Relaxed point defects in BeSiAs2 (I-42d)

Each is one defect in a periodic cell, named by the atoms that it adds and removes. Nearby atoms may have rearranged, and its site needn't be the most stable one. Unless it was free, the lattice is the bulk crystal's, which may come from another functional.

One interstitial H atom (As24Be12HSi12, charge +1), loosely relaxed in r2SCAN+rVV10:
49
Lattice="2.6606 -7.9817 -5.3104 2.6606 7.9817 -5.3104 7.9817 -2.6606 5.3104" pbc="T T T"
Be 5.306 -2.665 -7.983
Si 8.056 -0.081 -7.922
Be 5.099 2.806 -7.826
As 3.976 -3.895 -6.644
As 6.632 -1.439 -6.638
As 3.946 1.387 -6.613
Si 5.395 -5.288 -5.404
Be 7.973 -2.665 -5.315
Be 13.197 -2.672 -5.333
Si 5.321 -0.005 -5.31
Si 10.616 0.002 -5.311
Be 7.962 2.658 -5.317
Si 5.287 5.338 -5.29
As 4.066 -6.79 -4.115
As 6.733 -3.991 -3.979
As 12.034 -3.999 -3.977
As 3.89 -1.332 -3.987
As 9.207 -1.332 -3.983
As 6.741 1.33 -3.996
As 3.882 3.984 -3.984
H 3.823 -5.7 -3.041
Be 7.975 -5.331 -2.675
Si 5.309 -2.651 -2.663
Si 10.611 -2.674 -2.661
Be 2.644 0.004 -2.678
Be 7.97 -0.002 -2.67
Si 5.335 2.669 -2.681
Be 7.975 5.294 -2.663
Si 10.612 2.677 -2.644
As 4.016 1.225 -1.377
As 9.274 -9.387 -1.34
As 6.644 -6.546 -1.33
As 3.973 -4.051 -1.304
As 9.291 -4.093 -1.335
As 1.318 -1.213 -1.317
As 6.646 -1.24 -1.334
As 9.295 1.235 -1.331
As 6.644 4.079 -1.324
Be 10.639 -5.31 -0.013
Si 7.966 -2.67 -0.012
Be 5.323 -0.001 -0.016
Be 10.61 0 0.004
Si 7.966 2.65 -0.008
As 9.369 -6.615 1.307
As 6.547 -3.996 1.321
As 4.11 -1.357 1.313
As 9.376 -1.335 1.323
As 6.552 1.322 1.325
Si 7.971 -0.004 2.651

One interstitial H atom (As24Be12HSi12, charge -1), loosely relaxed in r2SCAN+rVV10:
49
Lattice="2.6606 -7.9817 -5.3104 2.6606 7.9817 -5.3104 7.9817 -2.6606 5.3104" pbc="T T T"
Be 5.33 -2.652 -7.955
Si 7.981 -0.01 -7.971
As 4.021 1.389 -6.666
As 4.003 -3.861 -6.6
As 6.681 -1.443 -6.632
Si 5.298 -5.325 -5.319
Be 8.022 -2.702 -5.335
Si 5.328 -0.027 -5.32
Be 2.684 2.601 -5.344
Be 7.958 2.643 -5.311
Si 5.289 5.291 -5.311
As 3.892 -6.679 -4.002
As 6.716 -3.982 -3.993
As 12.073 -3.986 -3.982
As 9.233 -1.351 -4.003
As 3.88 -1.331 -3.982
As 6.724 1.319 -3.98
As 3.887 3.952 -3.972
Be 2.659 -5.336 -2.695
Be 7.904 -5.312 -2.657
Si 5.299 -2.665 -2.666
Si 10.641 -2.682 -2.671
Be 2.626 -0.019 -2.671
Be 7.984 -0.027 -2.687
Si 10.621 2.63 -2.668
Si 5.337 2.668 -2.634
As 9.398 -9.309 -1.443
As 9.292 -4.107 -1.354
As 3.946 1.242 -1.359
As 6.633 -6.577 -1.311
As 3.971 -4.097 -1.339
As 1.307 -1.263 -1.331
As 6.637 -1.247 -1.338
As 9.32 1.185 -1.348
As 6.729 4.029 -1.298
Si 8.014 -8.03 -0.058
Be 10.621 -5.324 0.002
Si 7.963 -2.693 -0.024
Be 5.24 -0.025 -0.039
Si 8.02 2.516 0.114
As 9.383 -6.666 1.307
As 6.544 -4.009 1.322
As 4.059 -1.363 1.321
As 9.415 -1.396 1.267
As 6.367 1.338 1.301
H 8.936 1.238 1.361
Si 8.137 0.245 2.383
Be 5.345 -2.652 2.671
Be 7.934 -2.641 5.25

One interstitial H atom (As24Be12HSi12, atomic moments summing to 0.4 μB), loosely relaxed in r2SCAN+rVV10:
49
Lattice="2.6606 -7.9817 -5.3104 2.6606 7.9817 -5.3104 7.9817 -2.6606 5.3104" pbc="T T T"
Be 5.316 -2.666 -7.977
Be 5.035 2.933 -7.714
As 3.991 -3.903 -6.629
As 6.648 -1.428 -6.646
As 3.947 1.402 -6.591
Si 5.398 -5.319 -5.381
Be 2.665 -2.658 -5.313
Be 7.977 -2.664 -5.313
Si 5.333 0 -5.314
Si 10.637 0.004 -5.298
As 4.122 -6.888 -4.213
As 6.739 -3.992 -3.973
As 12.053 -3.991 -3.978
As 3.901 -1.329 -3.987
As 9.217 -1.336 -3.977
As 6.768 1.331 -4.006
As 3.904 3.993 -3.976
H 3.371 -5.782 -3.282
Be 7.985 -5.329 -2.67
Si 5.305 -2.663 -2.656
Be 2.656 0.004 -2.678
Be 7.976 -0.002 -2.666
Si 5.351 2.658 -2.683
Si 5.388 -8.021 -2.63
Si 10.631 -2.666 -2.65
Be 7.985 5.301 -2.65
As 4.026 1.229 -1.372
As 9.286 -9.398 -1.318
As 6.662 -6.546 -1.323
As 9.301 -4.093 -1.323
As 3.972 -4.039 -1.278
As 1.329 -1.243 -1.35
As 6.649 -1.244 -1.333
As 9.303 1.239 -1.334
As 6.649 4.077 -1.317
Be 10.593 5.265 -0.062
Be 5.318 -5.313 -0.015
Si 7.969 -2.666 0.001
Si 2.654 -2.624 0.027
Be 5.324 -0.007 -0.005
Be 10.619 0.012 0.014
Si 7.979 2.651 0.001
As 9.364 -6.601 1.326
As 6.528 -3.977 1.329
As 9.385 -1.324 1.331
As 6.563 1.317 1.332
As 4.123 -1.345 1.352
Si 7.953 -5.307 2.637
Si 7.973 -0.009 2.671
